Relaxed structures from a DFT study of Al in place of Ti at the head-to-tail 90° domain wall on (101) in tetragonal PbTiO3

They can include metastable forms and reference structures, such as a clean host or a free molecule. Learned potentials proposed many of the starting structures, and made any amorphous part.

The defect with the wall at one place (AlO156Pb52Ti51, charge -1), relaxed in r2SCAN+rVV10:
260
Lattice="5.7218 7.7498 0 -5.7218 7.7498 0 3.3436 -0.0001 37.0891" pbc="T T T"
O -1.306 1.938 0.438
O -4.179 5.813 0.381
O -1.306 5.813 0.438
O 1.543 5.813 0.382
O -4.179 9.688 0.382
O -1.306 9.688 0.438
O 1.543 9.688 0.381
O -1.306 13.563 0.438
O 0.143 3.876 1.806
O 0.144 7.751 1.806
O 5.865 7.751 1.806
O 0.143 11.626 1.806
Ti -0.05 1.938 2.067
Ti -0.05 5.813 2.067
Ti -0.05 9.688 2.067
Ti -0.051 13.563 2.067
Pb 2.708 3.876 2.2
Pb -3.014 7.751 2.2
Pb 2.708 7.751 2.2
Pb 2.708 11.626 2.2
O 1.491 1.938 3.242
O 1.491 5.813 3.242
O 1.491 9.688 3.242
O 1.491 13.563 3.242
O -1.37 5.813 3.256
O 4.352 5.813 3.257
O -1.37 9.688 3.257
O 4.352 9.688 3.257
O 2.805 3.876 4.66
O -2.917 7.751 4.66
O 2.805 7.751 4.66
O 2.805 11.626 4.66
Ti -3.164 5.814 4.936
Ti 2.558 5.814 4.936
Ti -3.164 9.688 4.936
Ti 2.558 9.688 4.936
Pb -0.42 3.876 5.056
Pb -0.42 7.751 5.056
Pb 5.301 7.751 5.056
Pb -0.42 11.626 5.056
O 1.246 1.938 6.108
O -1.607 5.813 6.105
O 1.245 5.813 6.107
O 4.115 5.814 6.106
O -1.607 9.689 6.105
O 1.246 9.689 6.108
O 4.115 9.688 6.106
O 1.246 13.563 6.109
O -0.306 3.876 7.529
O -0.306 7.751 7.529
O 5.416 7.751 7.53
O -0.306 11.626 7.53
Ti -0.558 1.939 7.805
Ti -0.558 5.813 7.804
Ti -0.558 9.688 7.805
Ti -0.558 13.563 7.806
Pb 2.186 3.875 7.932
Pb -3.536 7.75 7.934
Pb 2.186 7.752 7.932
Pb 2.186 11.627 7.934
O 1.006 1.938 8.966
O -1.868 5.813 8.977
O 1.007 5.813 8.965
O 3.852 5.814 8.978
O -1.869 9.688 8.977
O 1.006 9.689 8.966
O 3.853 9.689 8.977
O 1.005 13.563 8.969
O 2.298 3.876 10.394
O -3.424 7.75 10.396
O 2.298 7.751 10.394
O 2.298 11.626 10.396
Ti 2.054 1.938 10.675
Ti 2.055 5.814 10.672
Ti 2.054 9.689 10.675
Ti 2.053 13.563 10.678
Pb -0.928 3.876 10.807
Pb -0.928 7.751 10.807
Pb 4.794 7.751 10.809
Pb -0.927 11.625 10.808
O 0.732 1.937 11.838
O -2.114 5.813 11.842
O 0.732 5.813 11.834
O 3.608 5.814 11.841
O -2.114 9.69 11.84
O 0.731 9.69 11.838
O 3.608 9.687 11.841
O 0.733 13.563 11.845
O -0.817 3.874 13.26
O 4.904 7.749 13.261
O -0.817 7.753 13.26
O -0.818 11.628 13.261
Pb 1.711 3.872 13.647
Ti -1.032 5.813 13.558
Ti 4.689 5.813 13.558
Pb 1.711 7.755 13.647
Ti -1.03 9.691 13.558
Ti 4.692 9.686 13.558
Pb -4.006 7.747 13.663
Pb 1.716 11.629 13.664
O 0.514 1.935 14.681
O -2.366 5.813 14.735
O 0.516 5.813 14.675
O 3.344 5.814 14.726
O -2.373 9.682 14.729
O 0.514 9.692 14.681
O 3.349 9.694 14.729
O 0.506 13.563 14.703
O 1.857 3.876 16.091
O -3.854 7.748 16.107
O 1.857 7.751 16.091
O 1.869 11.628 16.108
Ti 1.887 1.943 16.38
Ti 1.88 5.813 16.363
Ti 1.887 9.683 16.38
Ti 1.855 13.563 16.407
Pb -0.99 3.869 16.528
Pb 4.759 7.733 16.546
Pb -0.99 7.757 16.528
Pb -0.962 11.642 16.546
O 0.43 1.929 17.546
O -2.436 5.813 17.546
O 0.422 5.813 17.536
O 3.288 5.814 17.527
O -2.415 9.71 17.526
O 0.43 9.698 17.546
O 3.307 9.666 17.526
O 0.425 13.563 17.604
O -0.925 3.87 18.942
O -0.925 7.756 18.942
O 4.797 7.708 18.956
O -0.926 11.668 18.956
Ti -0.703 5.813 19.216
Al 5.026 5.813 19.217
Ti -0.724 9.709 19.224
Ti 4.998 9.666 19.224
Pb 2.309 3.902 19.32
Pb 2.309 7.723 19.32
Pb -3.55 7.682 19.358
Pb 2.172 11.692 19.358
O 0.595 1.909 20.4
O -2.239 5.813 20.393
O 0.618 5.813 20.39
O 3.503 5.813 20.375
O -2.255 9.702 20.394
O 0.595 9.717 20.4
O 3.466 9.674 20.394
O 0.658 13.563 20.419
O 2.146 3.878 21.803
O 2.146 7.748 21.804
O -3.562 7.757 21.815
O 2.16 11.618 21.815
Ti 2.435 5.813 22.022
Ti 2.411 1.945 22.065
Pb 5.4 7.69 22.104
Ti 2.411 9.681 22.065
Pb -0.322 11.683 22.106
Ti 2.39 13.562 22.05
Pb -0.332 3.877 22.171
Pb -0.332 7.748 22.171
O 0.843 1.944 23.238
O -2.021 5.813 23.24
O 0.841 5.813 23.229
O 3.719 5.812 23.233
O 0.842 9.682 23.238
O -2.015 9.69 23.257
O 3.707 9.685 23.257
O 0.845 13.562 23.253
O -0.479 3.875 24.657
O 5.248 7.746 24.67
O -0.479 7.75 24.657
O -0.473 11.629 24.67
Ti -0.203 5.813 24.895
Ti 5.512 5.813 24.918
Ti -0.208 9.701 24.894
Ti 5.514 9.674 24.893
Pb 2.774 3.873 25.013
Pb -2.943 7.749 25.015
Pb 2.774 7.752 25.013
Pb 2.778 11.627 25.015
O 1.084 1.938 26.096
O -1.784 5.813 26.087
O 1.088 5.812 26.096
O 3.933 5.812 26.087
O -1.787 9.687 26.087
O 1.085 9.688 26.096
O 3.935 9.688 26.086
O 1.088 13.562 26.113
O 2.629 3.875 27.513
O 2.629 7.75 27.513
O -3.091 7.751 27.517
O 2.631 11.625 27.517
Ti 2.898 1.938 27.758
Ti 2.894 5.812 27.761
Ti 2.898 9.687 27.758
Ti 2.898 13.562 27.759
Pb 0.157 3.873 27.867
Pb 0.157 7.752 27.867
Pb 5.881 7.752 27.872
Pb 0.159 11.623 27.872
O 1.321 1.939 28.939
O 1.321 5.812 28.938
O 1.321 9.687 28.939
O 1.323 13.562 28.943
O -1.526 5.813 28.952
O 4.194 5.813 28.952
O -1.526 9.688 28.951
O 4.196 9.687 28.951
O 0.02 3.875 30.367
O 0.02 7.75 30.367
O 5.742 7.75 30.369
O 0.021 11.625 30.369
Ti 0.282 5.813 30.616
Ti 6.007 5.813 30.618
Ti 0.284 9.687 30.618
Ti 6.006 9.688 30.617
Pb 3.268 3.875 30.731
Pb -2.454 7.75 30.729
Pb 3.268 7.75 30.73
Pb 3.268 11.625 30.729
O 1.589 1.939 31.804
O -1.29 5.813 31.795
O 1.587 5.813 31.803
O 4.432 5.813 31.796
O -1.289 9.687 31.796
O 1.589 9.687 31.804
O 4.432 9.688 31.796
O 1.588 13.562 31.806
O 3.132 3.875 33.222
O -2.59 7.75 33.222
O 3.132 7.75 33.222
O 3.132 11.625 33.222
Ti 3.379 1.938 33.477
Ti 3.38 5.813 33.477
Ti 3.379 9.688 33.478
Ti 3.379 13.563 33.477
Pb 0.646 3.876 33.586
Pb 0.646 7.75 33.586
Pb 6.368 7.75 33.586
Pb 0.646 11.625 33.586
O 1.814 1.938 34.647
O 1.814 5.813 34.647
O 1.814 9.687 34.648
O 1.815 13.563 34.648
O -1.029 5.813 34.664
O 4.694 5.813 34.664
O -1.029 9.688 34.664
O 4.693 9.688 34.664
O 0.498 3.875 36.058
O 0.498 7.75 36.058
O 6.22 7.75 36.058
O 0.498 11.625 36.059
Ti 0.675 5.813 36.334
Ti 6.397 5.813 36.334
Ti 0.675 9.688 36.334
Ti 6.396 9.688 36.334
Pb 3.652 3.876 36.419
Pb -2.069 7.751 36.419
Pb 3.652 7.751 36.42
Pb 3.652 11.626 36.419

The defect with the wall at one place (AlO156Pb52Ti51, charge -1), relaxed in r2SCAN+rVV10:
260
Lattice="5.7218 7.7498 0 -5.7218 7.7498 0 3.1135 -0.0001 37.0891" pbc="T T T"
O 1.331 1.938 0.382
O -1.518 5.813 0.438
O 1.331 5.813 0.382
O 4.204 5.813 0.438
O -1.518 9.688 0.438
O 1.331 9.688 0.382
O 4.204 9.688 0.438
O 1.331 13.563 0.382
O -0.067 3.875 1.807
O -0.067 7.75 1.807
O 5.655 7.75 1.807
O -0.067 11.625 1.807
Ti -0.264 1.938 2.064
Ti -0.264 5.813 2.065
Ti -0.264 9.688 2.064
Ti -0.264 13.563 2.065
Pb 2.492 3.875 2.197
Pb -3.229 7.75 2.197
Pb 2.492 7.75 2.197
Pb 2.492 11.625 2.197
O 1.28 1.938 3.242
O 1.28 5.813 3.242
O 1.28 9.688 3.242
O 1.28 13.563 3.242
O -1.581 5.813 3.257
O 4.141 5.813 3.257
O -1.581 9.688 3.257
O 4.141 9.688 3.257
O 2.595 3.875 4.66
O -3.127 7.75 4.66
O 2.595 7.75 4.66
O 2.595 11.625 4.66
Ti -3.374 5.813 4.933
Ti 2.347 5.813 4.934
Ti -3.374 9.688 4.934
Ti 2.347 9.688 4.933
Pb -0.631 3.875 5.052
Pb 5.091 7.75 5.052
Pb -0.631 7.75 5.052
Pb -0.631 11.626 5.052
O 1.037 1.938 6.108
O -1.815 5.813 6.104
O 1.037 5.813 6.108
O 3.906 5.813 6.105
O -1.816 9.688 6.104
O 1.037 9.688 6.108
O 3.906 9.688 6.104
O 1.037 13.563 6.108
O -0.512 3.875 7.528
O 5.21 7.75 7.528
O -0.512 7.75 7.528
O -0.512 11.625 7.528
Ti -0.764 1.938 7.8
Ti -0.764 5.813 7.799
Ti -0.764 9.688 7.8
Ti -0.765 13.562 7.801
Pb 1.98 3.875 7.93
Pb -3.742 7.75 7.93
Pb 1.98 7.751 7.93
Pb 1.98 11.626 7.93
O 0.8 1.938 8.966
O -2.074 5.813 8.973
O 0.8 5.813 8.966
O 3.648 5.813 8.976
O -2.074 9.688 8.974
O 0.8 9.688 8.966
O 3.648 9.687 8.974
O 0.8 13.563 8.967
O 2.096 3.875 10.393
O -3.626 7.75 10.393
O 2.096 7.75 10.393
O 2.096 11.625 10.393
Ti 1.849 1.937 10.67
Ti 1.848 5.813 10.67
Ti 1.848 9.688 10.67
Ti 1.849 13.563 10.672
Pb -1.13 3.876 10.801
Pb -1.13 7.749 10.801
Pb 4.592 7.75 10.803
Pb -1.13 11.625 10.803
O 0.532 1.936 11.838
O -2.313 5.813 11.833
O 0.532 5.813 11.837
O 3.406 5.813 11.838
O -2.313 9.688 11.834
O 0.532 9.69 11.838
O 3.409 9.688 11.834
O 0.533 13.563 11.841
O -1.017 3.875 13.257
O 4.702 7.749 13.262
O -1.016 7.75 13.257
O -1.02 11.626 13.262
Ti -1.249 5.813 13.547
Ti 4.464 5.813 13.549
Ti -1.252 9.687 13.545
Ti 4.47 9.689 13.545
Pb 1.49 3.876 13.666
Pb -4.231 7.749 13.668
Pb 1.49 7.751 13.666
Pb 1.491 11.628 13.668
O 0.304 1.941 14.696
O -2.577 5.813 14.709
O 0.306 5.813 14.699
O 3.139 5.813 14.717
O -2.582 9.68 14.707
O 0.304 9.685 14.696
O 3.14 9.695 14.707
O 0.296 13.563 14.707
O 1.624 3.88 16.112
O -4.11 7.748 16.116
O 1.623 7.747 16.112
O 1.612 11.628 16.115
Ti 1.469 1.941 16.402
Ti 1.482 5.814 16.404
Ti 1.469 9.687 16.402
Ti 1.436 13.564 16.418
Pb 4.248 3.875 16.529
Pb -1.503 7.75 16.525
Pb 4.249 7.753 16.529
Pb 4.218 11.628 16.525
O -2.773 5.813 17.537
O -2.746 9.699 17.521
O 2.976 9.677 17.521
O 0.095 1.931 17.574
O 0.102 5.813 17.576
O 2.982 5.814 17.562
O 0.094 9.696 17.574
O 0.075 13.563 17.614
O -1.329 7.753 18.948
O 4.393 11.624 18.948
O 4.377 3.906 18.954
O 4.377 7.722 18.954
Ti -1.156 5.814 19.222
Al 4.536 5.814 19.165
Ti -1.181 9.704 19.224
Ti 4.541 9.674 19.224
Pb 1.845 3.895 19.333
Pb 1.846 7.733 19.333
Pb 1.673 11.71 19.365
Pb 1.674 15.419 19.365
O 3.028 1.949 20.398
O 0.17 5.814 20.407
O 3.045 5.814 20.374
O 5.913 5.814 20.384
O 0.153 9.72 20.405
O 3.029 9.678 20.399
O 5.876 9.658 20.405
O 3.038 13.563 20.396
O 1.698 3.875 21.803
O 1.697 7.753 21.803
O 7.427 7.752 21.81
O 1.706 11.625 21.81
Ti 1.982 5.814 22.019
Ti 1.959 1.94 22.064
Pb 4.943 7.687 22.091
Ti 1.96 9.687 22.064
Pb -0.779 11.688 22.093
Ti 1.949 13.563 22.059
Pb -0.778 3.875 22.164
Pb -0.778 7.753 22.164
O 0.395 5.814 23.233
O 3.269 5.814 23.229
O 6.117 5.814 23.246
O 0.394 9.685 23.238
O 6.116 9.692 23.238
O 3.256 13.564 23.247
O 3.255 1.936 23.256
O 3.255 9.691 23.257
O 4.797 3.881 24.668
O 4.797 7.746 24.668
O -0.925 7.752 24.66
O 4.797 11.625 24.66
Ti -0.648 5.813 24.894
Ti 5.065 5.813 24.913
Ti -0.654 9.702 24.892
Ti 5.068 9.674 24.892
Pb 2.328 3.874 25.009
Pb -3.388 7.752 25.018
Pb 2.328 7.752 25.009
Pb 2.334 11.625 25.018
O 3.488 1.938 26.087
O 0.642 5.813 26.098
O 3.486 5.813 26.086
O 6.361 5.813 26.109
O 0.638 9.691 26.096
O 3.487 9.688 26.087
O 6.359 9.685 26.096
O 3.492 13.563 26.09
O 2.181 3.876 27.513
O 2.181 7.75 27.513
O 7.906 7.751 27.519
O 2.184 11.625 27.519
Ti 2.452 1.939 27.757
Ti 2.448 5.813 27.759
Ti 2.452 9.687 27.757
Ti 2.453 13.563 27.758
Pb -0.289 3.873 27.863
Pb -0.289 7.753 27.863
Pb 5.435 7.752 27.869
Pb -0.286 11.624 27.869
O 0.874 5.813 28.938
O 6.598 5.813 28.943
O 0.875 9.687 28.939
O 6.596 9.689 28.939
O 3.749 1.94 28.952
O 3.747 5.813 28.951
O 3.749 9.686 28.952
O 3.75 13.563 28.954
O 5.295 3.875 30.37
O -0.428 7.75 30.368
O 5.295 7.751 30.37
O 5.294 11.625 30.368
Ti -0.163 5.813 30.615
Ti 5.561 5.813 30.617
Ti -0.162 9.687 30.616
Ti 5.56 9.688 30.616
Pb 2.823 3.876 30.728
Pb 2.823 7.75 30.728
Pb -2.899 7.75 30.727
Pb 2.823 11.625 30.727
O 3.986 1.938 31.796
O 1.141 5.813 31.803
O 3.986 5.813 31.796
O 6.864 5.813 31.806
O 1.142 9.687 31.804
O 3.986 9.688 31.796
O 6.864 9.689 31.804
O 3.985 13.563 31.796
O 2.686 3.876 33.223
O 2.686 7.75 33.223
O 8.408 7.75 33.223
O 2.686 11.625 33.223
Ti 2.935 1.938 33.476
Ti 2.935 5.813 33.476
Ti 2.935 9.688 33.476
Ti 2.935 13.563 33.476
Pb 0.202 3.876 33.583
Pb 0.202 7.75 33.583
Pb 5.924 7.75 33.583
Pb 0.202 11.625 33.583
O 1.37 5.813 34.648
O 7.092 5.813 34.648
O 1.37 9.687 34.648
O 7.091 9.688 34.648
O 4.248 1.938 34.665
O 4.248 5.813 34.665
O 4.248 9.688 34.664
O 4.248 13.563 34.664
O 5.776 3.875 36.059
O 0.054 7.75 36.059
O 5.776 7.75 36.059
O 5.776 11.625 36.059
Ti 0.232 5.813 36.333
Ti 5.954 5.813 36.333
Ti 0.232 9.688 36.333
Ti 5.954 9.688 36.333
Pb 3.209 3.875 36.417
Pb -2.512 7.75 36.416
Pb 3.209 7.75 36.417
Pb 3.209 11.625 36.416

The defect with the wall at one place (AlO156Pb52Ti51, charge -1), relaxed in r2SCAN+rVV10:
260
Lattice="5.7218 7.7498 0 -5.7218 7.7498 0 2.8701 -0.0001 37.0891" pbc="T T T"
O 1.337 1.938 0.382
O -1.512 5.813 0.438
O 1.337 5.813 0.382
O 4.21 5.813 0.438
O -1.512 9.688 0.438
O 1.337 9.688 0.382
O 4.21 9.688 0.438
O 1.337 13.563 0.382
O -0.063 3.875 1.807
O -0.063 7.75 1.807
O 5.659 7.75 1.807
O -0.063 11.625 1.807
Ti -0.258 1.938 2.066
Ti -0.258 5.813 2.066
Ti -0.258 9.688 2.066
Ti -0.258 13.563 2.066
Pb 2.5 3.876 2.199
Pb -3.222 7.75 2.198
Pb 2.499 7.75 2.199
Pb 2.5 11.625 2.198
O 1.285 1.938 3.242
O 1.285 5.813 3.242
O 1.285 9.688 3.242
O 1.285 13.563 3.242
O -1.577 5.813 3.256
O 4.145 5.813 3.257
O -1.577 9.688 3.256
O 4.145 9.688 3.256
O 2.599 3.875 4.66
O -3.123 7.75 4.66
O 2.599 7.75 4.66
O 2.599 11.625 4.66
Ti -3.37 5.813 4.934
Ti 2.352 5.813 4.935
Ti -3.37 9.688 4.934
Ti 2.352 9.688 4.934
Pb -0.626 3.875 5.053
Pb -0.626 7.75 5.053
Pb 5.096 7.75 5.053
Pb -0.626 11.625 5.053
O 1.041 1.938 6.108
O -1.812 5.813 6.103
O 1.041 5.813 6.108
O 3.91 5.813 6.104
O -1.811 9.688 6.104
O 1.041 9.688 6.108
O 3.91 9.688 6.104
O 1.041 13.563 6.108
O -0.509 3.876 7.527
O -0.509 7.75 7.527
O 5.213 7.75 7.528
O -0.508 11.625 7.528
Ti -0.761 1.938 7.8
Ti -0.76 5.813 7.8
Ti -0.761 9.688 7.8
Ti -0.76 13.563 7.801
Pb 1.984 3.876 7.931
Pb -3.737 7.75 7.93
Pb 1.984 7.75 7.931
Pb 1.984 11.626 7.93
O 0.803 1.939 8.966
O -2.071 5.813 8.973
O 0.803 5.813 8.967
O 3.652 5.813 8.975
O -2.071 9.688 8.973
O 0.803 9.687 8.966
O 3.65 9.687 8.973
O 0.804 13.563 8.966
O 2.101 3.876 10.393
O 2.101 7.75 10.393
O -3.622 7.751 10.392
O 2.1 11.625 10.392
Ti 1.852 1.938 10.67
Ti 1.852 5.813 10.672
Ti 1.852 9.688 10.67
Ti 1.853 13.563 10.671
Pb -1.124 3.877 10.802
Pb -1.124 7.749 10.802
Pb 4.597 7.75 10.803
Pb -1.125 11.626 10.803
O 0.539 1.938 11.839
O -2.308 5.813 11.832
O 0.538 5.813 11.841
O 3.412 5.813 11.837
O -2.308 9.687 11.831
O 0.539 9.688 11.839
O 3.414 9.689 11.831
O 0.538 13.563 11.839
O -1.014 3.877 13.257
O -1.014 7.749 13.257
O 4.707 7.751 13.26
O -1.015 11.626 13.26
Ti -1.254 5.813 13.549
Ti 4.462 5.813 13.547
Ti -1.256 9.687 13.542
Ti 4.465 9.689 13.542
Pb 1.486 3.879 13.677
Pb 1.486 7.748 13.677
Pb -4.234 7.753 13.668
Pb 1.488 11.624 13.668
O 0.302 1.945 14.701
O -2.584 5.813 14.701
O 0.301 5.813 14.714
O 3.143 5.814 14.716
O -2.583 9.684 14.7
O 0.301 9.682 14.701
O 3.139 9.692 14.7
O 0.3 13.563 14.7
O 1.61 3.881 16.13
O -4.124 7.75 16.12
O 1.609 7.746 16.13
O 1.598 11.627 16.12
Ti 1.403 1.937 16.413
Ti 1.42 5.814 16.427
Ti 1.403 9.69 16.413
Ti 1.393 13.564 16.407
Pb -1.574 3.874 16.538
Pb -1.574 7.753 16.538
Pb 4.161 7.756 16.536
Pb -1.561 11.622 16.536
O -2.793 5.814 17.544
O -2.779 9.696 17.537
O 2.943 9.681 17.538
O 0.056 1.93 17.58
O 0.074 5.814 17.592
O 2.958 5.814 17.602
O 0.056 9.698 17.58
O 0.046 13.563 17.59
O 4.292 3.902 18.958
O 4.293 7.726 18.958
O -1.412 7.754 18.952
O 4.309 11.623 18.952
Al 4.26 5.814 19.149
Ti -1.418 5.814 19.236
Ti -1.427 9.705 19.236
Ti 4.294 9.673 19.236
Pb 1.5 3.89 19.346
Pb 1.5 7.737 19.346
Pb 7.013 7.663 19.346
Pb 1.291 11.714 19.346
O 5.707 5.814 20.343
O 2.858 1.962 20.419
O -0.013 5.814 20.4
O 2.829 5.814 20.384
O -0.012 9.712 20.394
O 2.858 9.665 20.42
O 5.71 9.666 20.394
O 2.856 13.564 20.414
O 1.459 3.871 21.798
O 7.19 7.748 21.801
O 1.459 7.756 21.798
O 1.469 11.629 21.801
Ti 1.745 5.813 21.997
Ti 1.707 1.929 22.052
Pb 4.678 7.704 22.113
Ti 1.708 9.697 22.053
Pb -1.043 11.671 22.114
Ti 1.709 13.563 22.053
Pb -1.023 3.88 22.156
Pb -1.023 7.746 22.156
O 0.149 5.813 23.228
O 3.023 5.814 23.228
O 5.871 5.813 23.233
O 0.147 9.69 23.232
O 5.869 9.688 23.232
O 3.002 1.936 23.254
O 3.002 9.69 23.255
O 3.008 13.564 23.251
O 4.552 3.88 24.655
O 4.552 7.746 24.655
O -1.167 7.753 24.657
O 4.554 11.624 24.657
Ti -0.888 5.813 24.887
Ti 4.82 5.813 24.905
Ti -0.899 9.697 24.892
Ti 4.823 9.679 24.891
Pb 2.082 3.876 25.002
Pb 2.082 7.75 25.002
Pb -3.632 7.751 25.014
Pb 2.09 11.625 25.014
O 3.247 1.94 26.085
O 0.401 5.813 26.093
O 3.246 5.813 26.082
O 6.118 5.813 26.099
O 0.395 9.691 26.091
O 3.247 9.686 26.085
O 6.117 9.685 26.091
O 3.251 13.563 26.087
O 1.942 3.876 27.51
O 1.941 7.75 27.51
O 7.667 7.751 27.515
O 1.945 11.624 27.515
Ti 2.213 1.94 27.756
Ti 2.21 5.813 27.755
Ti 2.213 9.686 27.755
Ti 2.217 13.563 27.755
Pb -0.527 3.874 27.862
Pb -0.527 7.751 27.863
Pb 5.197 7.751 27.868
Pb -0.525 11.625 27.869
O 3.51 1.94 28.95
O 0.635 5.813 28.936
O 3.508 5.813 28.948
O 6.359 5.813 28.939
O 0.636 9.687 28.937
O 3.51 9.686 28.95
O 6.358 9.689 28.937
O 3.512 13.563 28.951
O 5.059 3.875 30.368
O -0.664 7.75 30.366
O 5.059 7.75 30.368
O 5.058 11.625 30.366
Ti -0.399 5.813 30.614
Ti 5.325 5.813 30.615
Ti -0.398 9.687 30.615
Ti 5.324 9.688 30.615
Pb 2.587 3.876 30.728
Pb 2.587 7.75 30.728
Pb -3.135 7.75 30.727
Pb 2.586 11.625 30.727
O 3.75 1.938 31.795
O 0.905 5.812 31.802
O 3.75 5.813 31.795
O 6.629 5.813 31.804
O 0.906 9.687 31.802
O 3.75 9.688 31.795
O 6.628 9.688 31.802
O 3.75 13.563 31.795
O 2.451 3.875 33.223
O 2.45 7.75 33.222
O 8.172 7.75 33.222
O 2.45 11.625 33.222
Ti 2.699 1.938 33.476
Ti 2.7 5.813 33.476
Ti 2.699 9.688 33.476
Ti 2.699 13.562 33.476
Pb -0.033 3.875 33.584
Pb -0.033 7.75 33.584
Pb 5.688 7.75 33.584
Pb -0.033 11.625 33.584
O 1.134 5.813 34.647
O 6.855 5.813 34.648
O 1.133 9.688 34.647
O 6.855 9.688 34.647
O 4.012 1.938 34.664
O 4.013 5.813 34.664
O 4.012 9.688 34.664
O 4.012 13.562 34.664
O 5.539 3.875 36.059
O -0.183 7.75 36.059
O 5.539 7.75 36.059
O 5.539 11.625 36.059
Ti -0.005 5.813 36.333
Ti 5.717 5.813 36.333
Ti -0.005 9.688 36.333
Ti 5.717 9.688 36.333
Pb 2.973 3.875 36.418
Pb -2.749 7.75 36.418
Pb 2.973 7.75 36.418
Pb 2.973 11.625 36.418
